Relaxed structures: Y(0001) on Sc2O3(110) (bixbyite structure)

The metal film is strained to fit the substrate, and the learned potential PET-MAD placed it. DFT then relaxed the substrate's upper half and the film's two nearest planes, with the rest of the film rigid.

The strained film alone (44 Y atoms), relaxed in r2SCAN+rVV10:
44
Lattice="5.6656 8.0123 0 -11.3311 8.0123 0 0 0 34.1649" pbc="T T F"
Y -0.676 2.7 20.141
Y -3.272 5.623 20.142
Y 0.328 6.362 20.129
Y 3.938 7.091 20.14
Y -5.833 8.541 20.146
Y 1.378 9.985 20.149
Y -8.426 11.444 20.146
Y -6.866 4.896 20.151
Y -9.453 7.842 20.159
Y -2.235 9.262 20.15
Y -4.809 12.184 20.158
Y 1.325 1.882 22.873
Y -4.855 4.054 22.859
Y -1.249 4.79 22.85
Y 2.351 5.519 22.857
Y -7.43 6.972 22.858
Y -3.824 7.696 22.86
Y -0.215 8.426 22.862
Y 3.391 9.152 22.863
Y -6.399 10.603 22.858
Y -2.794 11.34 22.863
Y -5.373 14.26 22.858
Y -0.7 2.714 25.676
Y -6.88 4.899 25.676
Y -3.275 5.627 25.676
Y 0.33 6.356 25.676
Y 3.936 7.084 25.676
Y -9.456 7.812 25.676
Y -5.85 8.541 25.676
Y -2.245 9.269 25.676
Y 1.36 9.998 25.676
Y -8.426 11.454 25.676
Y -4.82 12.183 25.676
Y 1.36 1.985 28.518
Y -4.82 4.17 28.518
Y -1.215 4.899 28.518
Y 2.39 5.627 28.518
Y -7.396 7.084 28.518
Y -3.79 7.812 28.518
Y -0.185 8.541 28.518
Y 3.421 9.269 28.518
Y -6.365 10.726 28.518
Y -2.76 11.454 28.518
Y -5.335 14.368 28.518

The substrate's slab alone (96 O and 64 Sc atoms), relaxed in r2SCAN+rVV10:
160
Lattice="5.6656 8.0123 0 -11.3311 8.0123 0 0 0 34.1649" pbc="T T F"
O -3.72 6.732 5.508
O -5.975 9.213 5.5
O 2.523 9.213 5.5
O -6.553 14.744 5.508
Sc 1.056 5.086 5.617
O -8.065 7.026 5.58
O 0.433 7.026 5.58
Sc -1.777 13.098 5.617
O 2.112 3.327 5.669
O -0.721 11.339 5.669
O -0.839 4.728 5.83
Sc -1.653 6.725 5.796
Sc -7.3 10.675 5.794
Sc 1.199 10.674 5.794
O -3.671 12.741 5.83
Sc -4.486 14.737 5.796
O -10.475 8.684 5.874
O -1.977 8.684 5.874
Sc -4.054 8.734 5.96
Sc 4.444 8.734 5.96
O -3.653 3.979 7
Sc -6.903 7.855 7.01
Sc 1.595 7.855 7.01
O -6.486 11.991 7
Sc 1.361 2.012 7.245
O -6.36 5.746 7.156
O 2.139 5.746 7.156
Sc -1.472 10.024 7.245
O -0.69 2.316 7.304
Sc -4.261 5.977 7.326
O -3.523 10.328 7.304
Sc -7.094 13.989 7.326
O -7.857 9.677 7.42
O 0.641 9.677 7.42
Sc -1.625 4.112 7.621
Sc -4.458 12.124 7.621
O -2.196 6.198 7.683
O -4.843 7.965 7.674
O 3.655 7.965 7.674
O -5.028 14.211 7.683
O -7.677 7.304 8.915
O 0.821 7.304 8.915
O -10.514 8.743 8.933
O -2.015 8.743 8.933
Sc -7.31 11.159 8.887
Sc 1.189 11.159 8.887
O 1.894 3.238 8.996
O -0.939 11.25 8.996
Sc -1.202 1.279 9.107
Sc -6.884 5.287 9.134
Sc 1.614 5.287 9.134
Sc -4.035 9.291 9.107
O -0.41 4.862 9.195
O -3.243 12.874 9.195
O -2.437 3.002 9.269
O -4.722 5.174 9.267
O -5.269 11.015 9.269
O -7.555 13.187 9.267
Sc -9.705 6.878 9.362
Sc -1.206 6.878 9.362
O -4.995 8.108 10.507
O 3.503 8.108 10.507
Sc -9.721 9.876 10.559
Sc -1.223 9.876 10.559
O -7.57 10.054 10.587
O 0.928 10.054 10.587
Sc -1.422 4.009 10.836
O -2.42 5.863 10.77
Sc -7.082 8.01 10.808
Sc 1.416 8.01 10.808
Sc -4.255 12.021 10.836
O -5.253 13.876 10.77
O -0.412 2.149 10.91
O -3.245 10.161 10.91
O -6.601 5.97 11.083
O 1.897 5.97 11.083
Sc -4.452 6.153 11.085
Sc 4.046 6.153 11.085
O -9.168 7.912 11.157
O -0.669 7.912 11.157
Sc -1.623 1.147 12.319
Sc -4.455 9.16 12.319
O 1.894 2.821 12.401
O -0.41 4.99 12.41
O -0.939 10.833 12.401
O -3.242 13.002 12.41
O -2.429 3.14 12.473
O -5.262 11.152 12.473
Sc -1.621 6.715 12.57
Sc -7.292 10.733 12.59
Sc 1.207 10.733 12.59
Sc -4.453 14.727 12.57
O -4.739 4.774 12.662
O -3.655 7.283 12.732
O 4.844 7.283 12.732
O -6.488 8.734 12.72
O 2.011 8.734 12.72
O -7.571 12.787 12.662
Sc -6.884 4.873 12.848
Sc 1.614 4.873 12.848
O -0.678 1.776 14.045
O -9.3 7.996 13.977
O -0.802 7.995 13.977
O -3.511 9.788 14.045
Sc -1.214 3.85 14.051
Sc -4.047 11.862 14.051
Sc 1.414 2.002 14.259
Sc -4.259 6.008 14.293
Sc 4.239 6.008 14.293
O -6.333 6.34 14.259
O 2.166 6.34 14.259
Sc -1.419 10.014 14.259
O -2.172 5.66 14.366
O -5.005 13.672 14.366
Sc -7.302 8.164 14.513
Sc 1.196 8.164 14.513
O -7.841 10.243 14.574
O 0.657 10.243 14.574
O 0.822 4.009 14.651
O -2.011 12.021 14.651
Sc -1.652 7.105 15.805
Sc -4.485 15.118 15.805
O -2.044 3.248 15.867
O -4.857 4.715 15.919
O -3.761 7.242 15.9
O 4.737 7.241 15.9
O -4.877 11.261 15.867
O -7.69 12.727 15.919
Sc -1.217 1.267 16.063
Sc -6.862 5.294 16.142
Sc 1.636 5.294 16.142
O -10.402 9.21 16.133
O -1.903 9.21 16.133
Sc -4.05 9.279 16.063
O -8.081 7.011 16.218
O 0.417 7.011 16.218
O -6.116 8.893 16.156
O 2.382 8.893 16.156
Sc -6.947 10.852 16.459
Sc 1.552 10.852 16.459
O 0.706 4.085 17.477
Sc -4.012 5.781 17.463
O -1.918 5.99 17.459
O -2.127 12.097 17.477
Sc -6.845 13.793 17.463
O -4.751 14.003 17.459
Sc -1.465 3.984 17.646
Sc -7.094 7.987 17.609
Sc 1.405 7.986 17.609
Sc -4.298 11.996 17.646
Sc 1.151 2.216 17.805
O -5.894 6.429 17.837
O 2.604 6.429 17.837
O -8.177 9.72 17.815
O 0.322 9.72 17.815
Sc -1.681 10.229 17.805
O -0.846 1.957 17.983
O -3.678 9.97 17.983
O -3.442 3.921 18.063
O -6.275 11.934 18.063

The strained film alone (44 Y atoms), relaxed in r2SCAN+rVV10:
44
Lattice="5.6656 8.0123 0 -11.3311 8.0123 0 0 0 34.1649" pbc="T T F"
Y -0.47 2.646 20.314
Y -6.651 4.831 20.314
Y -3.046 5.559 20.314
Y 0.56 6.287 20.314
Y 4.165 7.016 20.314
Y -9.226 7.744 20.314
Y -5.621 8.473 20.314
Y -2.015 9.201 20.314
Y 1.59 9.929 20.314
Y -8.196 11.386 20.314
Y -4.591 12.115 20.314
Y -4.613 4.036 23
Y -1.007 4.764 23
Y 2.598 5.492 23
Y -7.188 6.949 23
Y -3.583 7.677 23
Y 0.023 8.406 23
Y 3.628 9.134 23
Y -9.763 9.863 23
Y -6.158 10.591 23
Y -2.552 11.319 23
Y -5.128 14.233 23
Y -0.47 2.646 25.831
Y -6.651 4.831 25.831
Y -3.045 5.559 25.831
Y 0.56 6.288 25.831
Y 4.165 7.016 25.831
Y -9.226 7.745 25.831
Y -5.621 8.473 25.831
Y -2.015 9.201 25.831
Y 1.59 9.93 25.831
Y -8.196 11.387 25.831
Y -4.59 12.115 25.831
Y -4.591 4.103 28.673
Y -0.985 4.831 28.673
Y 2.62 5.559 28.673
Y -7.166 7.016 28.673
Y -3.561 7.745 28.673
Y 0.045 8.473 28.673
Y 3.65 9.201 28.673
Y -9.741 9.93 28.673
Y -6.136 10.658 28.673
Y -2.53 11.387 28.673
Y -5.106 14.3 28.673
